Relaxed point defects in Hg2CrO5 (P-1)

Each is one defect in a periodic cell, named by the atoms that it adds and removes. Nearby atoms may have rearranged, and its site needn't be the most stable one. Unless it was free, the lattice is the bulk crystal's, which may come from another functional.

One O vacancy (Cr10Hg20O49), relaxed in r2SCAN+U:
79
Lattice="-0.0125 7.7069 -6.9527 10.0981 6.1049 0.0018 18.7504 1.5999 -6.95" pbc="T T T"
Hg 18.764 9.257 -13.805
O 21.025 10.749 -13.704
O 23.299 11.511 -12.588
Cr 21.741 11.134 -12.301
O 19.083 8.248 -12.068
O 23.487 14.543 -12.14
Hg 25.123 13.31 -11.978
O 20.938 12.415 -11.551
O 26.851 12.319 -11.493
O 21.714 9.793 -11.317
O 16.162 9.854 -11.288
Hg 12.199 8.46 -10.456
Hg 18.032 8.365 -10.278
O 18.521 13.376 -9.621
O 14.266 7.256 -9.525
O 20.251 7.262 -9.479
O 19.254 10.731 -9.389
O 13.589 10.659 -9.294
O 25.073 10.738 -9.32
Hg 9.409 9.759 -8.902
Hg 21.021 9.805 -8.914
Hg 15.319 9.645 -8.807
Hg 26.812 9.755 -8.847
O 11.098 8.594 -8.721
O 22.776 8.756 -8.7
Cr 18.498 12.044 -8.626
Cr 20.024 5.926 -8.544
Cr 14.27 5.957 -8.515
O 16.977 8.469 -8.528
Cr 12.806 11.973 -8.541
O 18.424 5.682 -8.409
O 11.238 11.633 -8.294
O 16.958 11.663 -8.318
O 12.731 5.607 -8.134
O 9.14 6.298 -7.233
O 15.078 6.321 -7.156
O 20.641 6.229 -7.069
Hg 5.773 7.739 -7.09
O 13.503 12.329 -7.124
Hg 11.469 7.643 -6.952
Hg 23.098 7.73 -6.973
O 8.183 9.114 -6.751
O 19.532 9.112 -6.769
O 15.356 3.047 -6.684
O 13.718 9.076 -6.707
Hg 17.35 7.497 -6.591
O 16.14 9.697 -5.851
O 11.765 3.591 -5.65
O 17.686 3.857 -5.723
O 10.442 9.73 -5.516
Cr 10.195 3.303 -5.378
Cr 14.604 9.393 -5.399
Cr 16.15 3.44 -5.334
O 6.057 6.739 -5.328
Cr 8.867 9.407 -5.313
Hg 19.106 5.827 -5.161
O 11.822 6.639 -5.2
Hg 7.777 5.643 -5.085
Hg 2.107 5.607 -4.978
Hg 13.59 5.622 -5.006
O 9.498 4.637 -4.584
O 15.411 4.778 -4.558
O 3.862 4.6 -4.537
O 10.061 1.952 -4.419
O 14.632 8.042 -4.436
O 8.737 8.06 -4.366
Hg 16.745 6.921 -3.875
Hg 5.037 6.973 -3.547
Hg 10.817 6.836 -3.411
O 12.902 5.592 -2.569
O 7.087 5.71 -2.607
O 7.693 3.042 -2.48
O 2.017 2.991 -2.336
Hg 3.796 2.019 -1.971
O 5.538 0.951 -1.921
Cr 6.991 4.363 -1.657
O 9.781 7.053 -1.648
O 5.424 4.055 -1.372
O 7.741 4.645 -0.251
